Relaxed structures from a DFT study of the reaction SiH2* → SiH* + H* (decomposition of an adsorbed fragment; the group's H moves to a surface Ge atom that is two bonds from its site) bridging the two atoms of one dimer (Ge and Ge) on otherwise clean Ge(001)-2×1, strained by −1.5% in its plane

They can include metastable forms and reference structures, such as a clean host or a free molecule. Learned potentials proposed many of the starting structures, and made any amorphous part.

A slab (Ge112H34Si), relaxed in r2SCAN+rVV10 with the first 64 atoms held:
147
Lattice="15.761 0 0 0 15.761 0 0 0 25" pbc="T T F"
H 1.97 0.81 6
H 5.91 0.81 6
H 9.851 0.81 6
H 13.791 0.81 6
H 1.97 3.13 6
H 5.91 3.13 6
H 9.851 3.13 6
H 13.791 3.13 6
H 1.97 4.751 6
H 5.91 4.751 6
H 9.851 4.751 6
H 13.791 4.751 6
H 1.97 7.07 6
H 5.91 7.07 6
H 9.851 7.07 6
H 13.791 7.07 6
H 1.97 8.691 6
H 5.91 8.691 6
H 9.851 8.691 6
H 13.791 8.691 6
H 1.97 11.01 6
H 5.91 11.01 6
H 9.851 11.01 6
H 13.791 11.01 6
H 1.97 12.631 6
H 5.91 12.631 6
H 9.851 12.631 6
H 13.791 12.631 6
H 1.97 14.951 6
H 5.91 14.951 6
H 9.851 14.951 6
H 13.791 14.951 6
Ge 1.97 1.97 7.013
Ge 5.91 1.97 7.013
Ge 9.851 1.97 7.013
Ge 13.791 1.97 7.013
Ge 1.97 5.91 7.013
Ge 5.91 5.91 7.013
Ge 9.851 5.91 7.013
Ge 13.791 5.91 7.013
Ge 1.97 9.851 7.013
Ge 5.91 9.851 7.013
Ge 9.851 9.851 7.013
Ge 13.791 9.851 7.013
Ge 1.97 13.791 7.013
Ge 5.91 13.791 7.013
Ge 9.851 13.791 7.013
Ge 13.791 13.791 7.013
Ge 0 1.97 8.442
Ge 3.94 1.97 8.442
Ge 7.88 1.97 8.442
Ge 11.821 1.97 8.442
Ge 0 5.91 8.442
Ge 3.94 5.91 8.442
Ge 7.88 5.91 8.442
Ge 11.821 5.91 8.442
Ge 0 9.851 8.442
Ge 3.94 9.851 8.442
Ge 7.88 9.851 8.442
Ge 11.821 9.851 8.442
Ge 0 13.791 8.442
Ge 3.94 13.791 8.442
Ge 7.88 13.791 8.442
Ge 11.821 13.791 8.442
Ge 3.958 0 9.868
Ge 7.824 0 9.871
Ge 11.834 -0.001 9.866
Ge 15.703 0 9.868
Ge 3.996 3.939 9.867
Ge 7.863 3.936 9.855
Ge 11.882 3.937 9.864
Ge 15.745 3.941 9.866
Ge 3.954 7.88 9.869
Ge 7.841 7.881 9.874
Ge 11.833 7.88 9.872
Ge 15.695 7.881 9.875
Ge 3.996 11.822 9.867
Ge 7.864 11.826 9.856
Ge 11.882 11.823 9.865
Ge 15.745 11.821 9.866
Ge 1.946 0 11.209
Ge 9.826 -0.001 11.217
Ge 1.995 3.942 11.21
Ge 9.87 3.939 11.188
Ge 1.942 7.88 11.212
Ge 9.833 7.88 11.238
Ge 1.995 11.821 11.21
Ge 9.871 11.824 11.19
Ge 5.886 0 11.388
Ge 13.763 -0.001 11.379
Ge 5.941 3.933 11.372
Ge 13.82 3.945 11.383
Ge 5.894 7.88 11.375
Ge 13.756 7.88 11.398
Ge 5.941 11.827 11.372
Ge 13.82 11.815 11.383
Ge 1.975 1.971 12.614
Ge 9.862 1.98 12.607
Ge 1.97 5.91 12.622
Ge 9.891 5.883 12.605
Ge 1.971 9.852 12.618
Ge 9.891 9.877 12.604
Ge 1.975 13.792 12.617
Ge 9.862 13.782 12.612
Ge 13.8 1.97 12.849
Ge 5.896 5.904 12.84
Ge 5.895 9.855 12.84
Ge 13.799 13.789 12.849
Ge 5.916 1.973 12.861
Ge 13.778 5.902 12.871
Ge 13.778 9.857 12.874
Ge 5.916 13.787 12.858
Ge 0.083 1.835 14.214
Ge 7.974 1.828 14.212
Ge 3.865 2.105 14.216
Ge 11.755 2.105 14.209
Ge 3.863 5.774 14.223
Ge 11.717 5.777 14.218
Ge 7.972 5.908 14.164
Ge 0.073 6.044 14.22
Ge 0.076 9.714 14.218
Ge 7.972 9.852 14.161
Ge 3.862 9.985 14.221
Ge 11.715 9.986 14.219
Ge 3.868 13.655 14.218
Ge 11.757 13.656 14.214
Ge 0.081 13.922 14.215
Ge 7.97 13.933 14.215
Ge 2.963 -0.001 15.016
Ge 10.845 0 15.005
Ge 0.978 3.941 15.021
Ge 2.962 7.879 15.024
Ge 0.983 11.817 15.019
Ge 8.934 3.88 15.074
Ge 8.929 11.881 15.074
Ge 11.24 7.881 15.342
Ge 8.573 7.881 15.418
Ge 8.47 0.001 15.854
Ge 3.361 3.935 15.863
Ge 11.319 3.934 15.878
Ge 0.581 7.879 15.862
Ge 3.363 11.823 15.862
Ge 11.313 11.827 15.88
Ge 0.585 15.759 15.856
Si 9.967 7.879 17.317
H 9.914 6.644 18.138
H 9.913 9.108 18.148

A slab (Ge112H36Si), relaxed in r2SCAN+rVV10 with the first 64 atoms held:
149
Lattice="15.761 0 0 0 15.761 0 0 0 25" pbc="T T F"
H 1.97 0.81 6
H 5.91 0.81 6
H 9.851 0.81 6
H 13.791 0.81 6
H 1.97 3.13 6
H 5.91 3.13 6
H 9.851 3.13 6
H 13.791 3.13 6
H 1.97 4.751 6
H 5.91 4.751 6
H 9.851 4.751 6
H 13.791 4.751 6
H 1.97 7.07 6
H 5.91 7.07 6
H 9.851 7.07 6
H 13.791 7.07 6
H 1.97 8.691 6
H 5.91 8.691 6
H 9.851 8.691 6
H 13.791 8.691 6
H 1.97 11.01 6
H 5.91 11.01 6
H 9.851 11.01 6
H 13.791 11.01 6
H 1.97 12.631 6
H 5.91 12.631 6
H 9.851 12.631 6
H 13.791 12.631 6
H 1.97 14.951 6
H 5.91 14.951 6
H 9.851 14.951 6
H 13.791 14.951 6
Ge 1.97 1.97 7.013
Ge 5.91 1.97 7.013
Ge 9.851 1.97 7.013
Ge 13.791 1.97 7.013
Ge 1.97 5.91 7.013
Ge 5.91 5.91 7.013
Ge 9.851 5.91 7.013
Ge 13.791 5.91 7.013
Ge 1.97 9.851 7.013
Ge 5.91 9.851 7.013
Ge 9.851 9.851 7.013
Ge 13.791 9.851 7.013
Ge 1.97 13.791 7.013
Ge 5.91 13.791 7.013
Ge 9.851 13.791 7.013
Ge 13.791 13.791 7.013
Ge 0 1.97 8.442
Ge 3.94 1.97 8.442
Ge 7.88 1.97 8.442
Ge 11.821 1.97 8.442
Ge 0 5.91 8.442
Ge 3.94 5.91 8.442
Ge 7.88 5.91 8.442
Ge 11.821 5.91 8.442
Ge 0 9.851 8.442
Ge 3.94 9.851 8.442
Ge 7.88 9.851 8.442
Ge 11.821 9.851 8.442
Ge 0 13.791 8.442
Ge 3.94 13.791 8.442
Ge 7.88 13.791 8.442
Ge 11.821 13.791 8.442
Ge 3.962 0 9.87
Ge 7.827 -0.002 9.872
Ge 15.706 -0.001 9.866
Ge 3.997 3.938 9.867
Ge 7.862 3.939 9.86
Ge 11.864 3.94 9.865
Ge 15.746 3.94 9.865
Ge 3.96 7.88 9.87
Ge 7.83 7.882 9.872
Ge 11.842 7.882 9.864
Ge 15.701 7.882 9.871
Ge 3.996 11.822 9.865
Ge 7.869 11.824 9.861
Ge 11.873 11.822 9.869
Ge 15.744 11.821 9.867
Ge 11.834 15.758 9.863
Ge 1.948 -0.001 11.208
Ge 9.832 0.001 11.216
Ge 1.995 3.94 11.21
Ge 9.863 3.961 11.208
Ge 1.946 7.88 11.21
Ge 9.837 7.878 11.214
Ge 1.995 11.82 11.208
Ge 9.87 11.798 11.215
Ge 5.89 0.004 11.391
Ge 5.936 3.928 11.375
Ge 13.809 3.941 11.367
Ge 5.892 7.874 11.387
Ge 13.762 7.889 11.389
Ge 5.939 11.827 11.368
Ge 13.815 11.824 11.38
Ge 13.763 15.756 11.373
Ge 1.971 1.969 12.615
Ge 9.815 1.978 12.59
Ge 1.968 5.91 12.619
Ge 9.841 5.929 12.613
Ge 9.879 9.834 12.627
Ge 1.969 9.851 12.616
Ge 1.973 13.79 12.616
Ge 9.854 13.779 12.615
Ge 13.806 1.969 12.835
Ge 5.915 5.894 12.847
Ge 13.791 5.9 12.842
Ge 5.904 9.863 12.838
Ge 5.929 1.969 12.871
Ge 13.776 9.867 12.863
Ge 5.914 13.786 12.856
Ge 13.793 13.794 12.854
Ge 11.731 1.996 14.149
Ge 0.079 1.834 14.217
Ge 7.996 1.872 14.209
Ge 3.868 2.107 14.212
Ge 3.868 5.774 14.212
Ge 7.982 5.921 14.183
Ge 11.714 5.903 14.167
Ge 0.071 6.043 14.214
Ge 0.071 9.72 14.209
Ge 7.961 9.796 14.188
Ge 3.865 9.99 14.214
Ge 11.718 9.973 14.234
Ge 11.749 13.64 14.224
Ge 3.866 13.658 14.216
Ge 0.079 13.923 14.215
Ge 7.964 13.916 14.223
Ge 2.963 0.004 15.015
Ge 0.979 3.941 15.016
Ge 2.966 7.88 15.013
Ge 0.981 11.819 15.016
Ge 10.783 15.71 15.034
Ge 8.91 11.847 15.068
Ge 8.562 3.91 15.43
Ge 11.048 3.94 15.453
Ge 11.532 7.909 15.5
Ge 8.047 7.858 15.651
Ge 8.411 0.015 15.848
Ge 3.358 3.94 15.855
Ge 0.577 7.883 15.852
Ge 3.361 11.823 15.858
Ge 11.293 11.812 15.883
Ge 0.582 15.758 15.857
H 8.047 3.938 16.88
H 11.638 3.919 16.872
Si 9.89 7.842 17.15
H 9.894 6.582 17.936
H 9.88 9.031 18.038

A slab (Ge112H34Si), relaxed in r2SCAN+rVV10 with the first 64 atoms held:
147
Lattice="15.761 0 0 0 15.761 0 0 0 25" pbc="T T F"
H 1.97 0.81 6
H 5.91 0.81 6
H 9.851 0.81 6
H 13.791 0.81 6
H 1.97 3.13 6
H 5.91 3.13 6
H 9.851 3.13 6
H 13.791 3.13 6
H 1.97 4.751 6
H 5.91 4.751 6
H 9.851 4.751 6
H 13.791 4.751 6
H 1.97 7.07 6
H 5.91 7.07 6
H 9.851 7.07 6
H 13.791 7.07 6
H 1.97 8.691 6
H 5.91 8.691 6
H 9.851 8.691 6
H 13.791 8.691 6
H 1.97 11.01 6
H 5.91 11.01 6
H 9.851 11.01 6
H 13.791 11.01 6
H 1.97 12.631 6
H 5.91 12.631 6
H 9.851 12.631 6
H 13.791 12.631 6
H 1.97 14.951 6
H 5.91 14.951 6
H 9.851 14.951 6
H 13.791 14.951 6
Ge 1.97 1.97 7.013
Ge 5.91 1.97 7.013
Ge 9.851 1.97 7.013
Ge 13.791 1.97 7.013
Ge 1.97 5.91 7.013
Ge 5.91 5.91 7.013
Ge 9.851 5.91 7.013
Ge 13.791 5.91 7.013
Ge 1.97 9.851 7.013
Ge 5.91 9.851 7.013
Ge 9.851 9.851 7.013
Ge 13.791 9.851 7.013
Ge 1.97 13.791 7.013
Ge 5.91 13.791 7.013
Ge 9.851 13.791 7.013
Ge 13.791 13.791 7.013
Ge 0 1.97 8.442
Ge 3.94 1.97 8.442
Ge 7.88 1.97 8.442
Ge 11.821 1.97 8.442
Ge 0 5.91 8.442
Ge 3.94 5.91 8.442
Ge 7.88 5.91 8.442
Ge 11.821 5.91 8.442
Ge 0 9.851 8.442
Ge 3.94 9.851 8.442
Ge 7.88 9.851 8.442
Ge 11.821 9.851 8.442
Ge 0 13.791 8.442
Ge 3.94 13.791 8.442
Ge 7.88 13.791 8.442
Ge 11.821 13.791 8.442
Ge 3.959 -0.001 9.867
Ge 7.825 0 9.871
Ge 15.704 0 9.866
Ge 3.998 3.938 9.867
Ge 7.864 3.94 9.865
Ge 11.869 3.94 9.867
Ge 15.747 3.94 9.864
Ge 3.956 7.88 9.865
Ge 7.838 7.881 9.873
Ge 11.836 7.882 9.868
Ge 15.703 7.882 9.868
Ge 3.993 11.823 9.863
Ge 7.867 11.821 9.865
Ge 11.872 11.819 9.874
Ge 15.745 11.823 9.863
Ge 11.834 15.759 9.864
Ge 1.946 0 11.207
Ge 1.996 3.941 11.209
Ge 9.87 3.933 11.214
Ge 1.946 7.881 11.208
Ge 9.839 7.875 11.231
Ge 1.994 11.823 11.208
Ge 9.868 11.806 11.224
Ge 9.832 15.759 11.214
Ge 5.884 0.006 11.387
Ge 5.935 3.929 11.38
Ge 13.814 3.942 11.369
Ge 5.89 7.878 11.373
Ge 13.764 7.893 11.38
Ge 5.933 11.834 11.367
Ge 13.819 11.828 11.377
Ge 13.763 15.759 11.374
Ge 1.967 1.969 12.614
Ge 9.806 1.967 12.61
Ge 1.968 5.911 12.617
Ge 9.838 5.9 12.619
Ge 9.886 9.832 12.648
Ge 1.97 9.852 12.612
Ge 1.97 13.792 12.616
Ge 9.851 13.785 12.621
Ge 13.8 1.972 12.839
Ge 5.897 5.908 12.839
Ge 13.799 5.909 12.835
Ge 5.886 9.862 12.823
Ge 5.922 1.966 12.871
Ge 13.789 9.869 12.854
Ge 5.91 13.792 12.855
Ge 13.791 13.796 12.853
Ge 0.075 1.836 14.215
Ge 7.978 1.867 14.217
Ge 11.738 2.026 14.172
Ge 3.862 2.107 14.211
Ge 3.862 5.775 14.215
Ge 7.957 5.89 14.167
Ge 11.739 5.898 14.163
Ge 0.072 6.048 14.212
Ge 0.076 9.721 14.207
Ge 7.93 9.83 14.178
Ge 3.86 9.991 14.214
Ge 11.753 9.984 14.226
Ge 11.747 13.649 14.22
Ge 3.863 13.66 14.215
Ge 0.076 13.926 14.214
Ge 7.955 13.936 14.223
Ge 2.958 0.005 15.015
Ge 0.974 3.943 15.014
Ge 2.961 7.882 15.012
Ge 0.981 11.822 15.014
Ge 10.792 15.727 15.024
Ge 8.911 11.869 15.052
Ge 8.55 3.901 15.431
Ge 11.281 7.91 15.412
Ge 11.061 3.964 15.511
Ge 8.486 7.856 15.484
Ge 0.577 0 15.857
Ge 8.42 0.019 15.855
Ge 3.354 3.939 15.855
Ge 0.577 7.887 15.852
Ge 3.361 11.825 15.858
Ge 11.284 11.818 15.873
H 8.004 3.941 16.867
Si 9.925 7.857 17.373
H 9.893 9.374 17.484

A slab (Ge112H34Si), relaxed in r2SCAN+rVV10 with the first 64 atoms held:
147
Lattice="15.761 0 0 0 15.761 0 0 0 25" pbc="T T F"
H 1.97 0.81 6
H 5.91 0.81 6
H 9.851 0.81 6
H 13.791 0.81 6
H 1.97 3.13 6
H 5.91 3.13 6
H 9.851 3.13 6
H 13.791 3.13 6
H 1.97 4.751 6
H 5.91 4.751 6
H 9.851 4.751 6
H 13.791 4.751 6
H 1.97 7.07 6
H 5.91 7.07 6
H 9.851 7.07 6
H 13.791 7.07 6
H 1.97 8.691 6
H 5.91 8.691 6
H 9.851 8.691 6
H 13.791 8.691 6
H 1.97 11.01 6
H 5.91 11.01 6
H 9.851 11.01 6
H 13.791 11.01 6
H 1.97 12.631 6
H 5.91 12.631 6
H 9.851 12.631 6
H 13.791 12.631 6
H 1.97 14.951 6
H 5.91 14.951 6
H 9.851 14.951 6
H 13.791 14.951 6
Ge 1.97 1.97 7.013
Ge 5.91 1.97 7.013
Ge 9.851 1.97 7.013
Ge 13.791 1.97 7.013
Ge 1.97 5.91 7.013
Ge 5.91 5.91 7.013
Ge 9.851 5.91 7.013
Ge 13.791 5.91 7.013
Ge 1.97 9.851 7.013
Ge 5.91 9.851 7.013
Ge 9.851 9.851 7.013
Ge 13.791 9.851 7.013
Ge 1.97 13.791 7.013
Ge 5.91 13.791 7.013
Ge 9.851 13.791 7.013
Ge 13.791 13.791 7.013
Ge 0 1.97 8.442
Ge 3.94 1.97 8.442
Ge 7.88 1.97 8.442
Ge 11.821 1.97 8.442
Ge 0 5.91 8.442
Ge 3.94 5.91 8.442
Ge 7.88 5.91 8.442
Ge 11.821 5.91 8.442
Ge 0 9.851 8.442
Ge 3.94 9.851 8.442
Ge 7.88 9.851 8.442
Ge 11.821 9.851 8.442
Ge 0 13.791 8.442
Ge 3.94 13.791 8.442
Ge 7.88 13.791 8.442
Ge 11.821 13.791 8.442
Ge 3.958 0.002 9.87
Ge 7.825 0.001 9.875
Ge 15.698 0.002 9.87
Ge 3.997 3.937 9.864
Ge 7.87 3.94 9.87
Ge 11.876 3.942 9.872
Ge 15.749 3.938 9.863
Ge 3.953 7.879 9.861
Ge 7.834 7.882 9.868
Ge 11.845 7.883 9.863
Ge 15.703 7.881 9.867
Ge 3.985 11.827 9.856
Ge 7.87 11.813 9.874
Ge 11.869 11.814 9.881
Ge 15.749 11.825 9.857
Ge 11.833 15.758 9.869
Ge 1.942 0.004 11.208
Ge 9.828 0.001 11.219
Ge 1.997 3.938 11.208
Ge 9.876 3.91 11.223
Ge 1.945 7.876 11.208
Ge 9.842 7.857 11.211
Ge 1.991 11.826 11.207
Ge 9.868 11.803 11.254
Ge 5.885 0.022 11.392
Ge 13.758 0.016 11.383
Ge 5.932 3.922 11.371
Ge 13.824 3.934 11.371
Ge 5.887 7.873 11.365
Ge 13.765 7.884 11.382
Ge 13.826 11.848 11.367
Ge 5.923 11.852 11.355
Ge 1.969 1.971 12.62
Ge 9.825 1.952 12.643
Ge 1.967 5.908 12.618
Ge 9.861 5.905 12.61
Ge 1.972 9.851 12.604
Ge 1.97 13.794 12.616
Ge 9.847 13.787 12.634
Ge 9.879 9.783 12.665
Ge 5.89 5.899 12.824
Ge 13.783 5.9 12.835
Ge 5.852 9.873 12.787
Ge 13.822 9.882 12.822
Ge 5.94 1.979 12.888
Ge 13.765 1.98 12.866
Ge 5.906 13.804 12.851
Ge 13.791 13.809 12.851
Ge 7.956 5.807 14.136
Ge 7.88 9.888 14.148
Ge 0.066 1.842 14.208
Ge 7.998 1.924 14.243
Ge 3.869 2.116 14.215
Ge 11.724 2.159 14.239
Ge 11.734 5.737 14.179
Ge 3.864 5.772 14.216
Ge 0.064 6.043 14.204
Ge 0.086 9.73 14.202
Ge 3.854 9.996 14.211
Ge 11.802 10.035 14.202
Ge 3.861 13.672 14.214
Ge 11.745 13.713 14.214
Ge 0.074 13.937 14.215
Ge 7.938 13.986 14.234
Ge 2.96 0.017 15.019
Ge 10.819 0.051 15.016
Ge 0.972 3.943 15.015
Ge 2.963 7.881 15.004
Ge 0.989 11.835 15.007
Ge 8.902 11.918 15.033
Ge 11.354 7.879 15.233
Ge 8.429 7.851 15.337
Ge 8.696 3.915 15.484
Ge 0.577 7.885 15.84
Ge 11.273 11.862 15.841
Ge 0.578 0.012 15.853
Ge 8.445 0.055 15.854
Ge 3.353 3.942 15.862
Ge 11.234 3.982 15.902
Ge 3.367 11.834 15.856
H 7.936 3.982 16.826
Si 9.934 8.096 17.097
H 9.871 9.606 17.18

A slab (Ge112H34Si), relaxed in r2SCAN+rVV10 with the first 64 atoms held:
147
Lattice="15.761 0 0 0 15.761 0 0 0 25" pbc="T T F"
H 1.97 0.81 6
H 5.91 0.81 6
H 9.851 0.81 6
H 13.791 0.81 6
H 1.97 3.13 6
H 5.91 3.13 6
H 9.851 3.13 6
H 13.791 3.13 6
H 1.97 4.751 6
H 5.91 4.751 6
H 9.851 4.751 6
H 13.791 4.751 6
H 1.97 7.07 6
H 5.91 7.07 6
H 9.851 7.07 6
H 13.791 7.07 6
H 1.97 8.691 6
H 5.91 8.691 6
H 9.851 8.691 6
H 13.791 8.691 6
H 1.97 11.01 6
H 5.91 11.01 6
H 9.851 11.01 6
H 13.791 11.01 6
H 1.97 12.631 6
H 5.91 12.631 6
H 9.851 12.631 6
H 13.791 12.631 6
H 1.97 14.951 6
H 5.91 14.951 6
H 9.851 14.951 6
H 13.791 14.951 6
Ge 1.97 1.97 7.013
Ge 5.91 1.97 7.013
Ge 9.851 1.97 7.013
Ge 13.791 1.97 7.013
Ge 1.97 5.91 7.013
Ge 5.91 5.91 7.013
Ge 9.851 5.91 7.013
Ge 13.791 5.91 7.013
Ge 1.97 9.851 7.013
Ge 5.91 9.851 7.013
Ge 9.851 9.851 7.013
Ge 13.791 9.851 7.013
Ge 1.97 13.791 7.013
Ge 5.91 13.791 7.013
Ge 9.851 13.791 7.013
Ge 13.791 13.791 7.013
Ge 0 1.97 8.442
Ge 3.94 1.97 8.442
Ge 7.88 1.97 8.442
Ge 11.821 1.97 8.442
Ge 0 5.91 8.442
Ge 3.94 5.91 8.442
Ge 7.88 5.91 8.442
Ge 11.821 5.91 8.442
Ge 0 9.851 8.442
Ge 3.94 9.851 8.442
Ge 7.88 9.851 8.442
Ge 11.821 9.851 8.442
Ge 0 13.791 8.442
Ge 3.94 13.791 8.442
Ge 7.88 13.791 8.442
Ge 11.821 13.791 8.442
Ge 7.824 -0.001 9.875
Ge 11.831 0.002 9.868
Ge 3.988 3.935 9.857
Ge 7.868 3.949 9.874
Ge 11.869 3.947 9.881
Ge 15.751 3.936 9.856
Ge 3.953 7.881 9.862
Ge 7.833 7.88 9.869
Ge 11.843 7.878 9.863
Ge 15.703 7.88 9.867
Ge 3.998 11.824 9.864
Ge 7.87 11.821 9.87
Ge 11.874 11.819 9.872
Ge 15.75 11.823 9.863
Ge 3.96 15.759 9.871
Ge 15.698 15.759 9.869
Ge 1.992 3.935 11.207
Ge 1.945 7.882 11.208
Ge 9.84 7.902 11.213
Ge 1.999 11.824 11.208
Ge 9.875 11.85 11.224
Ge 1.943 15.757 11.207
Ge 9.828 15.759 11.219
Ge 9.868 3.96 11.252
Ge 5.924 3.909 11.357
Ge 13.827 3.913 11.365
Ge 5.887 7.887 11.366
Ge 13.765 7.879 11.381
Ge 5.932 11.839 11.371
Ge 13.824 11.826 11.37
Ge 5.886 15.742 11.394
Ge 13.757 15.743 11.381
Ge 1.967 1.967 12.613
Ge 9.851 1.975 12.63
Ge 1.968 5.908 12.607
Ge 1.967 9.852 12.615
Ge 9.865 9.854 12.611
Ge 1.967 13.79 12.622
Ge 9.827 13.808 12.643
Ge 9.876 5.976 12.668
Ge 13.791 1.951 12.849
Ge 5.854 5.888 12.791
Ge 13.82 5.879 12.819
Ge 5.892 9.862 12.825
Ge 13.784 9.861 12.836
Ge 5.907 1.959 12.856
Ge 5.94 13.782 12.886
Ge 13.763 13.781 12.865
Ge 7.959 9.951 14.135
Ge 0.074 1.823 14.215
Ge 7.945 1.778 14.23
Ge 3.857 2.092 14.21
Ge 11.745 2.052 14.213
Ge 11.802 5.734 14.203
Ge 3.852 5.767 14.21
Ge 7.88 5.87 14.156
Ge 0.082 6.031 14.204
Ge 0.066 9.716 14.203
Ge 3.863 9.991 14.214
Ge 11.736 10.029 14.182
Ge 3.871 13.648 14.214
Ge 11.724 13.603 14.241
Ge 7.997 13.837 14.241
Ge 0.063 13.916 14.211
Ge 8.91 3.844 15.036
Ge 0.98 3.926 15.013
Ge 2.962 7.882 15.003
Ge 0.972 11.816 15.015
Ge 2.957 15.746 15.014
Ge 10.821 15.713 15.018
Ge 11.359 7.887 15.237
Ge 8.433 7.911 15.34
Ge 8.694 11.845 15.481
Ge 11.284 3.903 15.844
Ge 0.577 7.875 15.841
Ge 3.361 3.929 15.854
Ge 3.353 11.821 15.86
Ge 11.232 11.783 15.906
Ge 0.578 15.748 15.854
Ge 8.445 15.706 15.851
H 7.932 11.775 16.822
Si 9.937 7.672 17.101
H 9.88 6.162 17.185

A slab (Ge112H34Si), relaxed in r2SCAN+rVV10 with the first 64 atoms held:
147
Lattice="15.761 0 0 0 15.761 0 0 0 25" pbc="T T F"
H 1.97 0.81 6
H 5.91 0.81 6
H 9.851 0.81 6
H 13.791 0.81 6
H 1.97 3.13 6
H 5.91 3.13 6
H 9.851 3.13 6
H 13.791 3.13 6
H 1.97 4.751 6
H 5.91 4.751 6
H 9.851 4.751 6
H 13.791 4.751 6
H 1.97 7.07 6
H 5.91 7.07 6
H 9.851 7.07 6
H 13.791 7.07 6
H 1.97 8.691 6
H 5.91 8.691 6
H 9.851 8.691 6
H 13.791 8.691 6
H 1.97 11.01 6
H 5.91 11.01 6
H 9.851 11.01 6
H 13.791 11.01 6
H 1.97 12.631 6
H 5.91 12.631 6
H 9.851 12.631 6
H 13.791 12.631 6
H 1.97 14.951 6
H 5.91 14.951 6
H 9.851 14.951 6
H 13.791 14.951 6
Ge 1.97 1.97 7.013
Ge 5.91 1.97 7.013
Ge 9.851 1.97 7.013
Ge 13.791 1.97 7.013
Ge 1.97 5.91 7.013
Ge 5.91 5.91 7.013
Ge 9.851 5.91 7.013
Ge 13.791 5.91 7.013
Ge 1.97 9.851 7.013
Ge 5.91 9.851 7.013
Ge 9.851 9.851 7.013
Ge 13.791 9.851 7.013
Ge 1.97 13.791 7.013
Ge 5.91 13.791 7.013
Ge 9.851 13.791 7.013
Ge 13.791 13.791 7.013
Ge 0 1.97 8.442
Ge 3.94 1.97 8.442
Ge 7.88 1.97 8.442
Ge 11.821 1.97 8.442
Ge 0 5.91 8.442
Ge 3.94 5.91 8.442
Ge 7.88 5.91 8.442
Ge 11.821 5.91 8.442
Ge 0 9.851 8.442
Ge 3.94 9.851 8.442
Ge 7.88 9.851 8.442
Ge 11.821 9.851 8.442
Ge 0 13.791 8.442
Ge 3.94 13.791 8.442
Ge 7.88 13.791 8.442
Ge 11.821 13.791 8.442
Ge 3.965 0.002 9.873
Ge 7.823 0 9.875
Ge 15.704 0 9.866
Ge 3.999 3.936 9.863
Ge 7.862 3.942 9.87
Ge 11.869 3.944 9.868
Ge 15.753 3.938 9.864
Ge 3.957 7.879 9.863
Ge 7.831 7.882 9.869
Ge 11.84 7.882 9.864
Ge 15.705 7.882 9.865
Ge 3.984 11.827 9.855
Ge 7.867 11.814 9.874
Ge 11.867 11.814 9.882
Ge 15.747 11.825 9.858
Ge 11.828 15.759 9.869
Ge 1.946 0.004 11.206
Ge 9.823 0.008 11.223
Ge 2.001 3.939 11.21
Ge 9.871 3.918 11.219
Ge 1.947 7.879 11.206
Ge 9.835 7.862 11.214
Ge 1.99 11.827 11.207
Ge 9.867 11.806 11.254
Ge 5.891 0.027 11.401
Ge 13.762 0.006 11.372
Ge 5.928 3.918 11.378
Ge 13.819 3.934 11.362
Ge 5.889 7.867 11.372
Ge 13.767 7.886 11.377
Ge 13.823 11.842 11.371
Ge 5.92 11.853 11.354
Ge 1.974 1.97 12.62
Ge 9.8 1.967 12.636
Ge 1.971 5.912 12.617
Ge 9.837 5.91 12.615
Ge 1.967 9.852 12.604
Ge 1.968 13.796 12.614
Ge 9.841 13.792 12.637
Ge 9.871 9.788 12.666
Ge 13.792 1.973 12.844
Ge 5.913 5.894 12.833
Ge 13.808 5.898 12.825
Ge 5.85 9.875 12.784
Ge 13.817 9.876 12.828
Ge 5.968 1.979 12.906
Ge 5.904 13.803 12.854
Ge 13.79 13.807 12.852
Ge 11.743 5.814 14.143
Ge 0.074 1.838 14.214
Ge 11.732 2.042 14.185
Ge 3.88 2.113 14.209
Ge 7.957 5.698 14.176
Ge 3.874 5.769 14.209
Ge 0.076 6.04 14.21
Ge 0.084 9.723 14.205
Ge 7.871 9.885 14.152
Ge 3.85 9.994 14.208
Ge 11.792 10.014 14.205
Ge 3.857 13.67 14.213
Ge 11.744 13.687 14.219
Ge 0.074 13.934 14.215
Ge 7.936 13.979 14.24
Ge 8.017 2.028 14.289
Ge 2.961 0.018 15.016
Ge 0.982 3.938 15.018
Ge 2.97 7.875 15.002
Ge 0.981 11.829 15.011
Ge 8.902 11.908 15.038
Ge 10.775 15.756 15.041
Ge 8.397 7.81 15.287
Ge 11.334 7.891 15.295
Ge 10.941 3.945 15.508
Ge 8.409 0.078 15.841
Ge 0.584 7.883 15.845
Ge 11.276 11.84 15.845
Ge 0.58 0.005 15.857
Ge 3.363 3.94 15.856
Ge 8.405 3.933 15.886
Ge 3.36 11.83 15.854
H 11.757 3.963 16.818
Si 9.851 8.086 17.097
H 9.821 9.598 17.173
